Relaxed point defects in PGa4Cu3S6 (R3)

Each is one defect in a periodic cell, named by the atoms that it adds and removes. Nearby atoms may have rearranged, and its site needn't be the most stable one. Unless it was free, the lattice is the bulk crystal's, which may come from another functional.

Ga in place of one S atom (Cu12Ga17P4S23, charge -2, atomic moments summing to 0.5 μB), loosely relaxed in r2SCAN:
56
Lattice="-4.979 -8.624 0 4.979 -8.624 0 0 -5.7493 12.2846" pbc="T T T"
S 2.111 -11.059 0.049
S 1.379 -7.386 0.011
S -2.115 -6.12 0.019
S 0.714 -3.686 0.046
S -0.723 -13.529 0.086
S -1.398 -9.896 0.066
Ga 0.016 -17.201 2.325
Cu 2.193 -11.031 2.335
Ga 1.424 -7.415 2.302
Ga -2.221 -6.087 2.317
Ga 0.731 -3.604 2.349
Cu -0.662 -13.572 2.38
Cu -1.4 -9.885 2.365
S 1.446 -13.035 3.041
S -2.814 -8.199 3.032
S -1.451 -15.609 3.075
S -2.106 -11.917 3.126
S 4.296 -10.593 3.138
S 0.719 -9.431 3.117
P -0.006 -5.715 3.069
Cu -1.665 -15.717 5.322
Cu -2.671 -8.442 5.285
Ga -2.143 -12.029 5.444
Cu 4.318 -10.653 5.428
Ga 0.644 -9.425 5.441
Ga -0.036 -5.695 5.438
Ga 1.492 -13.411 5.475
Ga 0.582 -15.547 5.919
P 0.026 -11.553 6.113
S -2.876 -14.044 6.223
S 3.624 -12.659 6.209
S -3.509 -10.339 6.166
S 2.789 -9.109 6.178
S -0.727 -7.749 6.218
Ga 0.734 -14.992 8.24
Ga -0.034 -11.49 8.449
Cu -2.822 -13.957 8.526
Cu 3.563 -12.684 8.503
Ga -3.522 -10.243 8.476
Ga 2.822 -9.052 8.474
Cu -0.724 -7.779 8.518
P 0.014 -17.194 9.207
S 2.89 -14.723 9.276
S -0.739 -13.461 9.333
S -4.254 -12.283 9.252
S 2.095 -11.07 9.288
S -1.398 -9.829 9.265
S 1.416 -7.377 9.251
Ga 0.721 -20.856 11.543
Ga -0.003 -17.274 11.506
Ga -3.509 -16.041 11.54
Ga 2.793 -14.786 11.513
Cu -0.749 -13.592 11.598
Cu 2.141 -11.101 11.578
Cu -1.432 -9.816 11.561
P -4.967 -14.353 12.275

Ga in place of one Cu atom (Cu11Ga17P4S24, charge +2), loosely relaxed in r2SCAN:
56
Lattice="-4.979 -8.624 0 4.979 -8.624 0 0 -5.7493 12.2846" pbc="T T T"
P 0.01 -17.223 0.027
S 1.4 -7.391 0.034
S -2.109 -6.137 0.033
S 0.718 -3.716 0.048
S -0.72 -13.513 0.092
S 2.1 -11.099 0.084
S -1.409 -9.855 0.076
Ga 1.482 -7.425 2.343
Ga -2.198 -6.176 2.336
Ga -0.001 -17.237 2.383
Cu -0.724 -13.575 2.386
Cu 2.144 -11.102 2.385
Cu -1.436 -9.845 2.377
Ga 0.71 -3.623 2.359
S 1.403 -13.132 3.103
S -2.121 -11.894 3.109
S 0.706 -9.443 3.111
P 0.005 -5.752 3.074
S -1.403 -15.607 3.154
S 4.256 -10.642 3.153
S -2.854 -8.209 3.157
Cu -1.429 -15.583 5.436
Ga 1.474 -13.186 5.385
Ga -2.196 -11.936 5.393
Cu 4.261 -10.713 5.441
Ga 0.771 -9.437 5.385
Cu -2.843 -8.237 5.444
Ga 0.019 -5.667 5.4
P 0.006 -11.512 6.124
S 0.716 -15.206 6.162
S -2.86 -13.966 6.23
S 3.566 -12.737 6.235
S -3.573 -10.261 6.174
S 2.877 -9.016 6.165
S -0.714 -7.773 6.22
Ga 0.647 -15.138 8.425
Ga 0.052 -11.535 8.442
Ga -3.583 -10.306 8.444
Ga 2.806 -9.128 8.436
Cu -2.827 -13.972 8.519
Cu 3.582 -12.711 8.519
Ga -0.72 -7.82 8.511
P -0.017 -17.235 9.221
S 2.864 -14.778 9.258
S -0.708 -13.513 9.302
S -4.246 -12.318 9.273
S 2.12 -11.113 9.314
S -1.4 -9.865 9.299
S 1.406 -7.389 9.263
Ga 0.722 -20.849 11.582
Ga -0.025 -17.245 11.579
Cu -0.725 -13.576 11.601
Cu 2.161 -11.117 11.613
Cu -1.426 -9.828 11.617
Ga -3.53 -16.055 11.656
Ga 2.791 -14.816 11.65

S in place of one P atom (Cu24Ga32P7S49, charge +1), relaxed in r2SCAN:
112
Lattice="9.9581 -5.7493 -6.1423 -9.9581 -5.7493 -6.1423 0 11.4986 -6.1423" pbc="T T T"
Ga 0 0.002 -15.995
S -0.715 -2.031 -15.289
S 2.118 0.399 -15.289
S -1.403 1.637 -15.288
Ga 0.004 -5.74 -13.011
Ga 2.785 -3.309 -13.005
Cu -0.726 -2.077 -12.978
Ga -4.257 -0.754 -13.006
Cu 2.161 0.405 -12.978
Cu -1.432 1.668 -12.976
Ga -4.973 2.869 -13.012
Ga 4.971 2.875 -13.011
Ga 1.476 4.067 -13.005
S -9.956 5.75 -12.282
S -0.708 -7.783 -12.191
S 2.111 -5.352 -12.198
S -1.403 -4.123 -12.204
S 1.408 -1.637 -12.244
S -2.12 -0.399 -12.243
S 4.274 0.848 -12.204
S -5.691 0.85 -12.198
S 0.715 2.04 -12.244
S -2.87 3.28 -12.204
S 7.096 3.281 -12.191
S -6.386 4.507 -12.191
S 3.582 4.506 -12.197
Ga 2.792 -9.043 -9.926
Cu -0.711 -7.809 -9.89
Ga -4.253 -6.5 -9.945
Cu 2.164 -5.335 -9.898
Cu -1.431 -4.081 -9.901
Ga -4.973 -2.874 -9.943
Ga 4.977 -2.868 -9.943
Ga 1.471 -1.682 -9.944
Ga -2.192 -0.43 -9.943
Ga 7.76 -0.431 -9.944
Cu -5.697 0.788 -9.899
Cu 4.252 0.798 -9.902
Ga -9.225 2.109 -9.928
Ga 0.723 2.118 -9.943
Cu -2.818 3.279 -9.902
Cu 7.119 3.283 -9.891
Cu -6.404 4.518 -9.89
Cu 3.536 4.54 -9.896
Ga -0.002 5.747 -9.943
Ga -3.505 6.935 -9.945
Ga 6.439 6.939 -9.929
P -4.982 -8.616 -9.211
S 1.418 -7.379 -9.164
S -2.118 -6.147 -9.167
S 0.714 -3.707 -9.168
P 0.002 0.002 -9.215
S -3.568 1.238 -9.168
S 6.386 1.239 -9.169
S -7.097 2.463 -9.163
S 2.857 2.474 -9.166
S -4.265 4.912 -9.168
S 5.685 4.919 -9.165
S -5.68 -4.901 -9.132
S 4.281 -4.897 -9.125
S -2.868 -2.466 -9.131
S 7.087 -2.466 -9.132
S -6.383 -1.257 -9.125
S 3.572 -1.248 -9.131
S -0.704 3.721 -9.132
S 2.103 6.16 -9.125
S -1.406 7.373 -9.131
Ga -2.19 -6.18 -6.871
Ga 7.677 -6.193 -6.897
Ga 0.725 -3.629 -6.871
Ga -9.202 -3.548 -6.897
Ga 0.001 0.002 -6.872
Ga -3.506 1.189 -6.871
Ga 6.45 1.195 -6.871
Ga 2.783 2.445 -6.87
Ga -4.257 4.991 -6.871
Ga 1.529 9.747 -6.898
Cu -5.681 -4.962 -6.839
Cu 4.275 -4.944 -6.823
Cu -2.817 -2.464 -6.832
Cu 7.137 -2.444 -6.84
Cu -6.416 -1.231 -6.823
Cu 3.541 -1.208 -6.831
Cu -0.722 3.668 -6.833
Cu 2.145 6.169 -6.824
Cu -1.452 7.4 -6.838
P 0.005 -5.747 -6.143
S -3.563 -4.508 -6.098
S 6.412 -4.489 -6.089
S -7.094 -3.306 -6.087
S 2.863 -3.275 -6.092
S -0.701 -2.026 -6.058
S -4.268 -0.838 -6.092
S 5.688 -0.829 -6.098
S 2.106 0.409 -6.057
S -1.405 1.622 -6.057
P -4.978 2.873 -6.143
P 4.978 2.879 -6.143
S 1.407 4.119 -6.093
S -2.122 5.342 -6.096
S 0.686 7.801 -6.089
Ga 2.783 -3.309 -3.8
Cu -0.723 -2.086 -3.765
Ga -4.258 -0.751 -3.8
Cu 2.167 0.412 -3.764
Cu -1.441 1.67 -3.763
Ga 1.478 4.065 -3.801
P -4.968 -2.872 -3.068
P 0 5.744 -3.069
S 1.401 -1.621 -3.021
S -2.104 -0.4 -3.02
S 0.706 2.026 -3.02

P in place of one S atom (Cu24Ga32P9S47, charge -1), relaxed in r2SCAN:
112
Lattice="9.9581 -5.7493 -6.1423 -9.9581 -5.7493 -6.1423 0 11.4986 -6.1423" pbc="T T T"
P -0.001 0.002 -18.42
Ga 0.005 0.01 -16.072
S -0.701 -2.026 -15.267
S 2.123 0.396 -15.291
S -1.42 1.623 -15.276
P 4.977 2.877 -15.348
Ga 0.003 -5.748 -13.01
Ga 2.795 -3.315 -13.01
Cu -0.715 -2.071 -12.962
Ga -4.26 -0.764 -13.011
Cu 2.149 0.421 -12.96
Cu -1.422 1.671 -12.957
Ga -4.985 2.875 -13.016
Ga 4.956 2.895 -12.998
Ga 1.44 3.97 -12.979
P -4.978 -2.88 -12.276
P 0.685 1.956 -12.299
S -0.701 -7.776 -12.198
S 2.113 -5.352 -12.206
S -1.4 -4.124 -12.195
S 1.428 -1.653 -12.242
S -2.137 -0.409 -12.234
S -5.684 0.843 -12.201
S 4.286 0.846 -12.2
S -2.89 3.277 -12.201
S 7.081 3.281 -12.199
S -6.39 4.497 -12.205
S 3.572 4.527 -12.205
Ga 0.723 2.14 -10.046
Ga 2.772 -9.041 -9.927
Cu -0.703 -7.831 -9.889
Ga -4.252 -6.511 -9.939
Cu 2.166 -5.326 -9.906
Cu -1.433 -4.091 -9.891
Ga -4.971 -2.878 -9.936
Ga 4.98 -2.864 -9.949
Ga 1.464 -1.672 -9.941
Ga -2.18 -0.427 -9.937
Ga 7.768 -0.428 -9.935
Cu -5.692 0.792 -9.901
Cu 4.25 0.809 -9.897
Ga -9.232 2.123 -9.939
Cu -2.803 3.286 -9.9
Cu 7.138 3.288 -9.897
Cu -6.404 4.528 -9.905
Cu 3.536 4.525 -9.906
Ga -0.013 5.737 -9.946
Ga -3.51 6.944 -9.938
Ga 6.448 6.938 -9.949
S 1.423 -7.356 -9.171
S -2.12 -6.158 -9.161
S 0.714 -3.702 -9.165
P -9.951 0.003 -9.21
P 0.009 0.019 -9.206
S -3.564 1.242 -9.165
S 6.392 1.241 -9.165
S -7.095 2.467 -9.168
S -4.262 4.915 -9.167
S 5.685 4.916 -9.168
S -5.68 -4.907 -9.128
S 4.281 -4.89 -9.135
S -2.868 -2.467 -9.124
S 7.087 -2.465 -9.127
S -6.377 -1.254 -9.126
S 3.574 -1.247 -9.13
S 2.851 2.471 -9.144
S -0.699 3.727 -9.102
S 2.101 6.154 -9.132
S -1.409 7.375 -9.125
Ga -2.185 -6.186 -6.858
Ga 7.763 -6.184 -6.865
Ga -9.234 -3.633 -6.867
Ga 0.71 -3.633 -6.864
Ga -0.004 -0.003 -6.874
Ga -3.504 1.193 -6.869
Ga 6.455 1.193 -6.869
Ga 2.787 2.436 -6.868
Ga -4.248 5.006 -6.87
Ga 1.467 9.816 -6.868
Cu -5.701 -4.955 -6.827
Cu 4.256 -4.94 -6.837
Cu -2.82 -2.471 -6.824
Cu 7.141 -2.462 -6.827
Cu -6.411 -1.224 -6.825
Cu 3.542 -1.209 -6.829
Cu -0.713 3.675 -6.815
Cu 2.157 6.159 -6.834
Cu -1.438 7.415 -6.826
P 0.013 -5.75 -6.148
S -3.572 -4.513 -6.093
S 6.391 -4.507 -6.106
S -7.101 -3.284 -6.09
S 2.85 -3.273 -6.094
S -4.266 -0.834 -6.095
S 5.692 -0.83 -6.097
S 2.102 0.404 -6.051
S -1.405 1.625 -6.053
P -4.969 2.882 -6.147
S 1.419 4.116 -6.087
S -2.111 5.348 -6.084
S 0.71 7.791 -6.094
S -0.708 -2.023 -6.05
Ga 2.782 -3.314 -3.799
Cu -0.726 -2.078 -3.753
Ga -4.26 -0.758 -3.797
Cu 2.158 0.406 -3.753
Cu -1.437 1.663 -3.753
Ga 1.479 4.066 -3.796
P 4.977 -2.876 -3.072
S 1.408 -1.637 -3.023
S -2.125 -0.402 -3.019
S 0.711 2.042 -3.023
